Relaxed surfaces of MgCd3S4 (Pmn21)

Miller indices refer to the conventional cell with roughly a = 8.2 Å, b = 7.1 Å, c = 6.7 Å. A slab's termination, or an adsorbate's site, needn't be the most stable one. Unless it was free, the lattice is the bulk crystal's, which may come from another functional.

A (010) slab (12 Cd, 4 Mg and 16 S atoms), relaxed in r2SCAN+rVV10:
32
Lattice="6.6726 0 0 0 8.2154 0 0 0 26.2254" pbc="T T F"
S 0.708 2.109 7.016
S 0.708 6.106 7.016
Cd 2.986 2.06 7.781
Cd 2.986 6.156 7.781
Cd 0.075 0 8.207
Mg 0.055 4.108 8.215
S 4.267 4.108 8.413
S 4.185 0 8.519
S 0.873 4.108 10.575
S 0.974 0 10.659
Mg 3.411 0 10.848
Cd 3.409 4.108 10.838
Cd 0.093 2.053 11.835
Cd 0.093 6.163 11.835
S 4.22 2.002 11.969
S 4.22 6.213 11.969
S 0.883 2.106 14.256
S 0.883 6.11 14.256
Cd 3.43 2.055 14.39
Cd 3.43 6.16 14.39
Cd 0.073 0 15.387
Mg 0.075 4.108 15.377
S 4.31 4.108 15.567
S 4.209 0 15.65
S 0.849 4.108 17.706
S 0.931 0 17.812
Mg 3.391 0 18.01
Cd 3.411 4.108 18.019
Cd 6.322 2.048 18.445
Cd 6.322 6.167 18.445
S 4.045 1.999 19.21
S 4.045 6.217 19.21

A (010) slab (12 Cd, 4 Mg and 16 S atoms), relaxed in r2SCAN+rVV10:
32
Lattice="6.6726 0 0 0 8.2154 0 0 0 26.3769" pbc="T T F"
S 0.717 4.108 7.01
S 0.828 0 7.072
Mg 3.056 0 7.759
Cd 2.994 4.108 7.807
Cd 0.087 2.048 8.292
Cd 0.087 6.168 8.292
S 4.173 2.008 8.467
S 4.173 6.208 8.467
S 0.848 2.105 10.773
S 0.848 6.11 10.773
Cd 3.385 2.048 10.909
Cd 3.385 6.168 10.909
Mg 0.077 4.108 11.933
Cd 0.084 0 11.951
S 4.308 4.108 12.037
S 4.213 0 12.13
S 0.877 4.108 14.246
S 0.971 0 14.34
Mg 3.414 0 14.444
Cd 3.42 4.108 14.426
Cd 0.049 2.06 15.468
Cd 0.049 6.155 15.468
S 4.184 2.002 15.603
S 4.184 6.213 15.603
S 0.837 2.1 17.91
S 0.837 6.116 17.91
Cd 3.423 2.06 18.085
Cd 3.423 6.155 18.085
Cd 6.33 0 18.57
Mg 6.392 4.108 18.617
S 4.164 4.108 19.305
S 4.053 0 19.366

A (110) slab (12 Cd, 4 Mg and 16 S atoms), relaxed in r2SCAN+rVV10:
32
Lattice="6.6726 0 0 0 10.8663 0 0 0 24.2178" pbc="T T F"
S 4.117 10.245 7.075
S 0.783 7.564 7.61
Cd 6.406 9.767 7.748
Cd 3.097 8.231 8.003
S 4.11 3.136 8.339
Mg 3.436 0.881 8.854
S 0.966 0.731 8.998
Cd 6.418 2.897 9.003
Mg 0.074 6.923 9.829
S 4.293 6.966 9.824
Cd 3.427 4.591 10.237
S 0.872 4.665 10.34
S 4.216 0.044 11.08
Cd 0.099 10.825 11.296
S 0.869 8.438 11.614
Cd 3.422 8.534 11.604
Cd 0.086 3.882 12.613
S 4.205 3.978 12.604
Cd 3.435 1.591 12.921
S 0.88 1.506 13.138
S 4.208 7.75 13.878
Cd 0.091 7.824 13.981
S 0.956 5.45 14.394
Mg 3.411 5.493 14.389
S 4.303 0.818 15.219
Cd 3.082 9.519 15.215
Mg 0.1 0.669 15.363
S 0.773 9.279 15.878
Cd 6.433 4.185 16.215
Cd 3.07 2.648 16.469
S 4.119 4.851 16.607
S 0.781 2.171 17.142

A (100) slab (12 Cd, 4 Mg and 16 S atoms), relaxed in r2SCAN+rVV10 with the first 16 atoms held:
32
Lattice="6.6726 0 0 0 7.1122 0 0 0 28.8094" pbc="T T F"
S 0.899 1.2 11.298
Mg 3.339 1.191 11.298
Cd 0.003 5.94 11.298
S 4.134 5.998 11.298
S 4.13 2.342 13.299
Cd 3.333 4.746 13.348
Cd 6.67 2.367 13.355
S 0.793 4.77 13.404
S 0.798 1.114 15.405
Cd 3.339 1.172 15.405
Mg 0.002 5.921 15.405
S 4.235 5.912 15.405
S 0.793 4.77 17.407
S 4.13 2.342 17.512
Cd 6.67 2.367 17.456
Cd 3.333 4.746 17.463
S 0.74 1.229 7.048
S 4.18 5.786 7.036
Cd 3.075 0.781 7.62
Mg 6.436 6.245 7.575
Cd 0.036 2.355 9.175
Cd 3.387 4.744 9.179
S 0.812 4.785 9.188
S 4.146 2.32 9.3
S 0.906 1.23 19.527
S 4.142 5.976 19.524
Mg 3.363 1.182 19.56
Cd 0.031 5.951 19.56
Cd 6.395 2.76 21.132
Cd 3.049 4.385 21.136
S 4.069 2.218 21.628
S 0.735 4.907 21.735

A (120) slab (24 Cd, 8 Mg and 32 S atoms), relaxed in r2SCAN+rVV10:
64
Lattice="6.6726 0 0 0 17.904 0 0 0 28.5169" pbc="T T F"
S 0.741 4.528 7.121
S 4.079 7.24 7.435
Cd 3.024 5.065 7.755
Cd 6.367 6.579 7.918
S 0.749 0.871 8.67
Mg 0.071 3.152 9.002
S 4.28 3.336 9.116
Cd 3.03 1.2 9.361
S 0.943 7.992 9.616
Mg 3.412 8.158 9.575
S 4.087 10.462 9.753
Cd 6.406 10.055 10.299
S 0.752 14.946 10.313
Cd 0.113 17.349 10.622
S 4.214 17.486 10.849
Cd 3.052 15.28 10.952
S 0.885 4.175 11.14
Cd 3.435 4.311 11.339
S 4.213 6.714 11.461
Cd 0.094 6.543 11.555
Cd 3.401 11.243 12.011
S 0.851 11.386 12.074
S 4.285 13.632 12.34
Mg 0.055 13.715 12.258
S 0.986 0.428 12.871
Mg 3.43 0.5 12.986
Cd 0.106 2.782 13.11
S 4.227 2.797 13.208
S 0.887 7.534 13.737
Cd 3.445 7.572 13.729
Cd 0.068 9.949 13.995
S 4.196 9.965 14.076
S 0.859 14.534 14.441
Cd 3.405 14.55 14.522
Cd 0.109 16.927 14.788
S 4.223 16.965 14.78
S 0.891 3.798 15.309
Cd 3.443 3.813 15.407
Mg 0.094 6.095 15.531
S 4.323 6.167 15.646
S 0.948 10.867 16.177
Mg 3.391 10.784 16.258
S 4.187 13.113 16.442
Cd 0.064 13.256 16.506
Cd 3.431 0.052 16.962
S 0.877 17.785 17.055
Cd 0.099 2.284 17.178
S 4.221 2.42 17.377
Cd 6.389 9.219 17.565
S 0.877 7.013 17.668
Cd 3.449 7.15 17.895
S 4.088 9.553 18.204
Cd 3.069 14.444 18.218
S 0.751 14.037 18.764
Mg 0.076 16.341 18.942
S 4.28 16.507 18.901
Cd 6.367 5.395 19.156
S 0.944 3.259 19.401
Mg 3.407 3.443 19.515
S 4.085 5.723 19.847
Cd 3.031 0.016 20.599
Cd 6.361 1.53 20.762
S 0.742 17.259 21.082
S 4.077 2.067 21.396

A (100) slab (24 Cd, 8 Mg and 32 S atoms), relaxed in r2SCAN+rVV10:
64
Lattice="6.6726 0 0 0 14.2243 0 0 0 30.9158" pbc="T T F"
S 0.741 11.997 7.097
S 4.073 9.323 7.19
Cd 6.374 9.886 7.741
Cd 3.033 11.459 7.734
S 0.86 1.372 9.112
S 4.093 5.839 9.113
Mg 3.401 8.151 9.198
Cd 0.089 13.226 9.196
S 0.932 8.32 9.298
S 4.172 13.096 9.291
Mg 3.095 0.978 9.705
Cd 6.384 6.202 9.796
S 4.19 9.406 11.22
Cd 0.049 2.322 11.258
S 4.164 2.356 11.346
Cd 3.371 4.795 11.251
S 0.849 11.936 11.336
Cd 0.07 9.535 11.393
Cd 3.402 11.81 11.378
S 0.832 4.757 11.478
Cd 3.405 8.269 13.348
S 0.846 1.129 13.38
S 4.287 5.893 13.377
S 0.856 8.222 13.406
Mg 0.068 13.044 13.368
S 4.295 13.025 13.405
Cd 3.389 1.182 13.461
Mg 0.055 5.91 13.479
Cd 0.062 2.362 15.442
Cd 3.398 4.75 15.447
S 4.192 9.456 15.449
S 0.857 11.879 15.364
S 0.856 4.769 15.467
Cd 0.061 9.474 15.469
Cd 3.398 11.862 15.474
S 4.194 2.345 15.552
Mg 3.391 8.314 17.437
S 0.958 1.199 17.51
Mg 3.405 1.181 17.548
S 4.193 6.002 17.509
S 0.95 8.332 17.539
Cd 0.052 13.043 17.455
S 4.183 13.095 17.536
Cd 0.068 5.956 17.567
S 4.168 9.467 19.438
Cd 0.066 2.414 19.538
Cd 3.406 4.689 19.523
S 4.186 2.289 19.58
S 0.828 11.869 19.57
S 0.854 4.819 19.695
Cd 0.035 9.429 19.664
Cd 3.385 11.903 19.658
Cd 3.048 8.022 21.12
Mg 6.432 13.246 21.211
S 0.836 1.128 21.625
S 4.268 5.904 21.617
Cd 3.425 0.998 21.719
Mg 0.065 6.073 21.718
S 0.756 8.385 21.803
S 4.196 12.852 21.804
Cd 6.37 2.765 23.181
Cd 3.037 4.339 23.175
S 0.737 4.901 23.725
S 4.077 2.228 23.819
